Relaxed crystal structures

Pd4H3 (Cmmm), relaxed in r2SCAN:
{"group": "Cmmm", "cell": {"a": 5.756, "b": 8.079, "c": 2.876}, "sites": [["H", "2a", 0, 0, 0], ["H", "4f", 0.25, 0.25, 0.5], ["Pd", "4h", 0.2508, 0, 0.5], ["Pd", "4i", 0, 0.2508, 0]]}

Li2Pd2H3 (Cmmm), relaxed in r2SCAN:
{"group": "Cmmm", "cell": {"a": 5.57, "b": 8.056, "c": 2.801}, "sites": [["H", "2a", 0, 0, 0], ["H", "4f", 0.25, 0.25, 0.5], ["Li", "4h", 0.2561, 0, 0.5], ["Pd", "4i", 0, 0.2348, 0]]}

Ti2V2C3 (Cmmm), relaxed in r2SCAN:
{"group": "Cmmm", "cell": {"a": 6.185, "b": 8.048, "c": 3.01}, "sites": [["C", "2a", 0, 0, 0], ["C", "4f", 0.25, 0.25, 0.5], ["V", "4h", 0.2179, 0, 0.5], ["Ti", "4i", 0, 0.2606, 0]]}

Ti4C2N (Cmmm), relaxed in r2SCAN:
{"group": "Cmmm", "cell": {"a": 6.097, "b": 8.499, "c": 3.036}, "sites": [["N", "2a", 0, 0, 0], ["C", "4f", 0.25, 0.25, 0.5], ["Ti", "4h", 0.2348, 0, 0.5], ["Ti", "4i", 0, 0.245, 0]]}

Ni4H3 (Cmmm), relaxed in r2SCAN:
{"group": "Cmmm", "cell": {"a": 5.121, "b": 7.295, "c": 2.56}, "sites": [["H", "2a", 0, 0, 0], ["H", "4f", 0.25, 0.25, 0.5], ["Ni", "4h", 0.2552, 0, 0.5], ["Ni", "4i", 0, 0.2515, 0]]}

Ti4CO2 (Cmmm), relaxed in r2SCAN:
{"group": "Cmmm", "cell": {"a": 5.912, "b": 8.553, "c": 3.022}, "sites": [["C", "2a", 0, 0, 0], ["O", "4f", 0.25, 0.25, 0.5], ["Ti", "4h", 0.2468, 0, 0.5], ["Ti", "4i", 0, 0.2419, 0]]}

Ti4N3 (P2/c), relaxed in r2SCAN:
{"group": "P2/c", "cell": {"a": 5.205, "b": 5.96, "c": 5.207, "beta": 110.53}, "sites": [["Ti", "4g", 0.2319, 0.1322, 0.0089], ["Ti", "4g", 0.2506, 0.3827, 0.4867], ["N", "2e", 0, 0.1228, 0.25], ["N", "2e", 0, 0.6263, 0.25], ["N", "2f", 0.5, 0.3746, 0.25]]}
